Relaxed surfaces of Mg2TeO5 (C2/c)

Miller indices refer to the conventional cell with roughly a = 10.5 Å, b = 5.2 Å, c = 7.3 Å, beta = 112.5°. A slab's termination, or an adsorbate's site, needn't be the most stable one. Unless it was free, the lattice is the bulk crystal's, which may come from another functional.

A (100) slab with H added as an adsorbate (1 H, 8 Mg, 20 O and 4 Te atoms, net moment 1 μB), relaxed in r2SCAN with the first 18 atoms held:
33
Lattice="5.1528 0 0 0 7.1824 0 0 0 22.5188" pbc="T T F"
O 4.358 0.302 5.897
O 0.794 3.893 5.897
Mg 2.677 1.119 6.486
Mg 2.475 4.71 6.486
O 3.509 2.962 6.804
O 1.644 6.553 6.804
Te 0.03 3.56 7.544
Te 5.123 7.152 7.544
O 0.947 1.76 7.592
O 4.206 5.351 7.592
O 3.492 0.604 8.391
O 1.661 4.195 8.391
Mg 2.669 2.429 8.977
Mg 2.484 6.02 8.977
O 4.452 3.242 9.256
O 0.7 6.834 9.256
O 1.876 2.318 10.763
O 3.277 5.91 10.763
Mg 0.097 3.143 11.039
Mg 5.07 6.705 11.05
O 0.911 4.923 11.646
O 4.328 1.366 11.656
O 1.581 0.137 12.426
O 3.554 3.825 12.44
Te 2.608 2.011 12.46
Te 2.537 5.582 12.482
O 4.188 6.214 13.25
O 0.931 2.605 13.291
Mg 5.11 0.822 13.538
Mg 0.087 4.434 13.574
O 1.781 5.25 14.144
O 3.834 1.821 14.609
H 3.205 1.502 15.261

A (100) slab (8 Mg, 20 O and 4 Te atoms), relaxed in r2SCAN with the first 18 atoms held:
32
Lattice="5.1528 0 0 0 7.1824 0 0 0 22.5188" pbc="T T F"
O 4.358 0.302 5.897
O 0.794 3.893 5.897
Mg 2.677 1.119 6.486
Mg 2.475 4.71 6.486
O 3.509 2.962 6.804
O 1.644 6.553 6.804
Te 0.03 3.56 7.544
Te 5.123 7.152 7.544
O 0.947 1.76 7.592
O 4.206 5.351 7.592
O 3.492 0.604 8.391
O 1.661 4.195 8.391
Mg 2.669 2.429 8.977
Mg 2.484 6.02 8.977
O 4.452 3.242 9.256
O 0.7 6.834 9.256
O 1.876 2.318 10.763
O 3.277 5.91 10.763
Mg 0.093 3.134 11.043
Mg 5.059 6.724 11.041
O 4.238 1.365 11.629
O 0.916 4.96 11.631
O 1.633 0.212 12.432
O 3.527 3.803 12.425
Te 2.607 2.002 12.475
Te 2.549 5.592 12.476
O 0.934 2.601 13.214
O 4.222 6.192 13.217
Mg 5.053 0.853 13.533
Mg 0.102 4.444 13.534
O 3.375 1.676 14.123
O 1.787 5.255 14.124

A (100) slab (8 Mg, 20 O and 4 Te atoms), relaxed in HSE06+D4 with the first 18 atoms held:
32
Lattice="5.1528 0 0 0 7.1824 0 0 0 22.5188" pbc="T T F"
O 4.358 0.302 5.897
O 0.794 3.893 5.897
Mg 2.677 1.119 6.486
Mg 2.475 4.71 6.486
O 3.509 2.962 6.804
O 1.644 6.553 6.804
Te 0.03 3.56 7.544
Te 5.123 7.152 7.544
O 0.947 1.76 7.592
O 4.206 5.351 7.592
O 3.492 0.604 8.391
O 1.661 4.195 8.391
Mg 2.669 2.429 8.977
Mg 2.484 6.02 8.977
O 4.452 3.242 9.256
O 0.7 6.834 9.256
O 1.876 2.318 10.763
O 3.277 5.91 10.763
Mg 0.1 3.129 11.031
Mg 5.053 6.72 11.031
O 4.23 1.371 11.612
O 0.923 4.962 11.612
O 1.645 0.212 12.412
O 3.508 3.804 12.412
Te 2.608 2.003 12.457
Te 2.545 5.594 12.457
O 0.94 2.598 13.189
O 4.213 6.189 13.189
Mg 5.051 0.855 13.498
Mg 0.101 4.446 13.498
O 3.377 1.67 14.091
O 1.776 5.261 14.091

A (100) slab with H added as an adsorbate (1 H, 8 Mg, 20 O and 4 Te atoms, net moment 1 μB), relaxed in HSE06+D4 with the first 18 atoms held:
33
Lattice="5.1528 0 0 0 7.1824 0 0 0 22.5188" pbc="T T F"
O 4.358 0.302 5.897
O 0.794 3.893 5.897
Mg 2.677 1.119 6.486
Mg 2.475 4.71 6.486
O 3.509 2.962 6.804
O 1.644 6.553 6.804
Te 0.03 3.56 7.544
Te 5.123 7.152 7.544
O 0.947 1.76 7.592
O 4.206 5.351 7.592
O 3.492 0.604 8.391
O 1.661 4.195 8.391
Mg 2.669 2.429 8.977
Mg 2.484 6.02 8.977
O 4.452 3.242 9.256
O 0.7 6.834 9.256
O 1.876 2.318 10.763
O 3.277 5.91 10.763
Mg 0.109 3.156 11.025
Mg 5.055 6.737 11.024
O 0.916 4.933 11.637
O 4.324 1.381 11.651
O 1.6 0.143 12.425
O 3.532 3.831 12.436
Te 2.608 2.02 12.452
Te 2.533 5.585 12.474
O 0.942 2.601 13.284
O 4.171 6.207 13.251
Mg 5.115 0.816 13.519
Mg 0.085 4.431 13.558
O 1.769 5.25 14.121
O 3.816 1.81 14.555
H 3.201 1.483 15.212
